Relaxed structures: P-4m2 InGaAs2(001) [zincblende (100)] on Fd-3m Si(100)

4 cells of InGaAs2(001) on 5 of Si(100), with [010] along [01-3]; the film is strained by +4.0% and +4.0% in the plane and −4.1% along its normal. The learned potential PET-MAD placed the film on the substrate, for up to three pairs of terminations. DFT then relaxed up to 6 Å on each side of the interface, with the rest of the substrate held and the rest of the film rigid, and the same atoms of each slab alone.

The interface (32 As, 16 Ga, 10 H, 16 In and 85 Si atoms), relaxed in r2SCAN+rVV10:
159
Lattice="3.8403 7.6806 0 -7.6806 3.8403 0 0 0 60.48" pbc="T T F"
H -1.918 1.659 7.579
H -5.758 5.5 7.579
H -1.918 5.5 7.579
H 1.923 5.5 7.579
H -1.918 9.34 7.579
H -5.766 3.691 8.729
H -1.926 3.691 8.729
H -5.766 7.531 8.729
H -1.926 7.531 8.729
H 1.915 7.531 8.729
Si -1.92 2.223 8.953
Si -5.761 6.063 8.953
Si -1.92 6.063 8.953
Si 1.92 6.063 8.953
Si -1.92 9.904 8.953
Si -0.001 1.895 10.244
Si -3.842 5.736 10.244
Si -0.001 5.736 10.244
Si -3.842 9.576 10.244
Si -0.001 9.576 10.244
Si -3.84 3.818 11.6
Si 0 3.818 11.6
Si -3.84 7.658 11.6
Si 0 7.658 11.6
Si -3.84 11.498 11.6
Si -5.761 3.842 12.956
Si -1.921 3.842 12.956
Si 1.92 3.842 12.956
Si -1.921 7.683 12.956
Si 1.92 7.683 12.956
Si -1.92 1.92 14.311
Si -5.76 5.76 14.311
Si -1.92 5.76 14.311
Si 1.92 5.76 14.311
Si -1.92 9.601 14.311
Si -3.84 1.92 15.669
Si 0 1.92 15.669
Si -3.84 5.76 15.669
Si 0 5.76 15.669
Si -3.84 9.601 15.669
Si 0 0 17.026
Si -3.84 3.84 17.026
Si 0 3.84 17.026
Si -3.84 7.681 17.026
Si 0 7.681 17.026
Si -5.76 3.84 18.384
Si -1.92 3.84 18.384
Si 1.92 3.84 18.384
Si -1.92 7.681 18.384
Si 1.92 7.681 18.384
Si -1.92 1.92 19.742
Si -5.76 5.76 19.742
Si -1.92 5.76 19.742
Si 1.92 5.76 19.742
Si -1.92 9.601 19.742
Si -3.84 1.92 21.1
Si 0 1.92 21.1
Si -3.84 5.76 21.1
Si 0 5.76 21.1
Si -3.84 9.601 21.1
Si 0 0 22.457
Si -3.84 3.84 22.457
Si 0 3.84 22.457
Si -3.84 7.681 22.457
Si 0 7.681 22.457
Si -5.76 3.84 23.815
Si -1.92 3.84 23.815
Si 1.92 3.84 23.815
Si -1.92 7.681 23.815
Si 1.92 7.681 23.815
Si -1.92 1.92 25.173
Si -5.76 5.76 25.173
Si -1.92 5.76 25.173
Si 1.92 5.76 25.173
Si -1.92 9.601 25.173
Si -0.013 1.87 26.52
Si -3.827 1.969 26.52
Si -3.841 5.794 26.545
Si 0 5.759 26.527
Si -3.84 9.566 26.545
Si 0.03 3.793 27.839
Si -0.031 7.724 27.839
Si -3.826 3.89 27.897
Si -3.856 11.469 27.897
Si -3.84 7.68 27.978
Si -5.761 3.839 29.23
Si -1.858 3.921 29.213
Si 1.858 7.596 29.213
Si 1.881 3.764 29.312
Si -1.881 7.753 29.313
Si -1.921 1.918 30.379
Si 1.234 5.68 30.52
Si -1.234 5.836 30.521
Si -5.689 5.665 30.697
Si -1.991 9.693 30.696
As -0.138 1.638 31.883
As -3.703 2.195 31.885
Ga -4.086 4.593 32.283
Ga -3.596 10.761 32.282
As 2.124 5.481 32.717
As -2.12 6.027 32.718
In -3.836 7.676 34.048
In -1.917 1.916 34.051
In -5.762 3.838 34.223
In 0.003 5.755 34.308
As -0.962 3.776 35.746
As -4.834 5.805 35.732
As 0.975 7.731 35.745
As -2.835 9.544 35.732
Ga 0.966 2.873 37.073
Ga -2.874 4.793 37.073
Ga 2.886 6.713 37.073
Ga -0.954 8.633 37.073
As 0.005 0.955 38.381
As -3.835 2.875 38.381
As 1.925 4.795 38.381
As -1.915 6.716 38.381
In -1.915 1.914 39.916
In -5.756 3.834 39.916
In 0.005 5.754 39.916
In -3.835 7.674 39.916
As -0.955 3.834 41.449
As -4.795 5.754 41.449
As 0.966 7.674 41.449
As -2.875 9.595 41.449
Ga 0.966 2.873 42.758
Ga -2.874 4.793 42.758
Ga 2.886 6.713 42.758
Ga -0.954 8.633 42.758
As 0.005 0.955 44.067
As -3.835 2.875 44.067
As 1.925 4.795 44.067
As -1.915 6.716 44.067
In -1.915 1.914 45.601
In -5.756 3.834 45.601
In 0.005 5.754 45.601
In -3.835 7.674 45.601
As -0.955 3.834 47.134
As -4.795 5.754 47.134
As 0.966 7.674 47.134
As -2.875 9.595 47.134
Ga 0.966 2.873 48.444
Ga -2.874 4.793 48.444
Ga 2.886 6.713 48.444
Ga -0.954 8.633 48.444
As 0 0.945 49.739
As -3.83 2.885 49.739
As 1.93 4.806 49.739
As -1.92 6.706 49.739
In -1.914 1.916 51.286
In -5.755 3.836 51.287
In 0.006 5.756 51.287
In -3.834 7.676 51.286
Ga 0.969 2.869 52.919
As -1.087 3.902 52.914
As -4.649 5.685 52.913
As 1.112 7.605 52.913
Ga -0.951 8.629 52.919
As -3.008 9.662 52.914

The strained slab of P-4m2 InGaAs2(001) [zincblende (100)] alone (32 As, 16 Ga and 16 In atoms), relaxed in r2SCAN+rVV10:
64
Lattice="3.8403 7.6806 0 -7.6806 3.8403 0 0 0 33.6" pbc="T T F"
As 0.081 1.086 6.609
As -3.9 2.724 6.61
As 1.86 4.644 6.611
Ga -2.869 4.785 6.601
Ga 2.891 6.705 6.601
As -1.839 6.846 6.61
In -1.909 1.905 8.256
In -5.75 3.825 8.256
In 0.01 5.745 8.257
In -3.83 7.665 8.257
As -0.94 3.82 9.809
As -4.797 5.748 9.809
As 0.964 7.669 9.809
As -2.86 9.581 9.809
Ga 0.973 2.865 11.118
Ga -2.868 4.785 11.118
Ga 2.893 6.705 11.118
Ga -0.948 8.625 11.118
As 0.011 0.947 12.426
As -3.829 2.867 12.426
As 1.932 4.788 12.426
As -1.909 6.708 12.426
In -1.909 1.906 13.961
In -5.749 3.826 13.961
In 0.011 5.746 13.961
In -3.829 7.666 13.961
As -0.948 3.826 15.494
As -4.788 5.746 15.494
As 0.972 7.666 15.494
As -2.868 9.587 15.494
Ga 0.973 2.865 16.803
Ga -2.868 4.785 16.803
Ga 2.893 6.705 16.803
Ga -0.948 8.625 16.803
As 0.011 0.947 18.112
As -3.829 2.867 18.112
As 1.932 4.788 18.112
As -1.909 6.708 18.112
In -1.909 1.906 19.646
In -5.749 3.826 19.646
In 0.011 5.746 19.646
In -3.829 7.666 19.646
As -0.948 3.826 21.179
As -4.788 5.746 21.179
As 0.972 7.666 21.179
As -2.868 9.587 21.179
Ga 0.973 2.865 22.489
Ga -2.868 4.785 22.489
Ga 2.893 6.705 22.489
Ga -0.948 8.625 22.489
As 0.007 0.937 23.784
As -3.824 2.877 23.784
As 1.936 4.798 23.784
As -1.913 6.698 23.784
In -1.907 1.908 25.331
In -5.748 3.828 25.332
In 0.012 5.748 25.332
In -3.828 7.668 25.331
Ga 0.975 2.861 26.964
As -1.081 3.894 26.959
As -4.642 5.677 26.958
As 1.118 7.597 26.958
Ga -0.945 8.621 26.964
As -3.001 9.654 26.959

The strained slab of P-4m2 InGaAs2(001) [zincblende (100)] alone (32 As, 16 Ga and 16 In atoms), relaxed in r2SCAN+rVV10:
64
Lattice="3.8403 7.6806 0 -7.6806 3.8403 0 0 0 33.6" pbc="T T F"
In -4.664 4.391 6.575
In 1.097 6.311 6.575
As -1.631 0.857 6.813
As -0.017 4.085 6.813
As -3.551 6.617 6.812
As -1.937 9.846 6.813
Ga -1.784 5.351 8.229
Ga -5.624 7.271 8.23
Ga 0.136 9.192 8.23
Ga -3.704 11.111 8.229
As -2.749 3.433 9.582
As -6.58 5.349 9.581
As -0.82 7.269 9.581
As -4.669 9.194 9.582
In -0.824 2.47 11.114
In -4.664 4.391 11.114
In 1.096 6.311 11.114
In -2.744 8.231 11.114
As 0.137 4.391 12.647
As -3.704 6.311 12.647
As 2.057 8.231 12.647
As -1.783 10.151 12.647
Ga -1.783 5.35 13.957
Ga -5.623 7.27 13.957
Ga 0.137 9.19 13.957
Ga -3.703 11.11 13.957
As -2.744 3.432 15.265
As -6.584 5.352 15.265
As -0.824 7.273 15.265
As -4.664 9.193 15.265
In -0.824 2.47 16.799
In -4.664 4.391 16.799
In 1.096 6.311 16.799
In -2.744 8.231 16.799
As 0.137 4.391 18.332
As -3.704 6.311 18.332
As 2.057 8.231 18.332
As -1.783 10.151 18.332
Ga -1.783 5.35 19.642
Ga -5.623 7.27 19.642
Ga 0.137 9.19 19.642
Ga -3.703 11.11 19.642
As -2.744 3.432 20.951
As -6.584 5.352 20.951
As -0.824 7.273 20.951
As -4.664 9.193 20.951
In -0.824 2.47 22.485
In -4.664 4.391 22.485
In 1.096 6.311 22.485
In -2.744 8.231 22.485
As 0.136 4.382 24.014
As -3.697 6.317 24.015
As 2.063 8.237 24.015
As -1.784 10.143 24.014
Ga -1.78 5.349 25.355
Ga -5.621 7.273 25.357
Ga 0.14 9.194 25.357
Ga -3.7 11.109 25.355
As -3.042 3.584 26.757
As -6.277 5.204 26.757
As 2.719 5.505 26.757
As -0.517 7.124 26.757
In -0.825 2.463 26.945
In -2.745 8.223 26.945
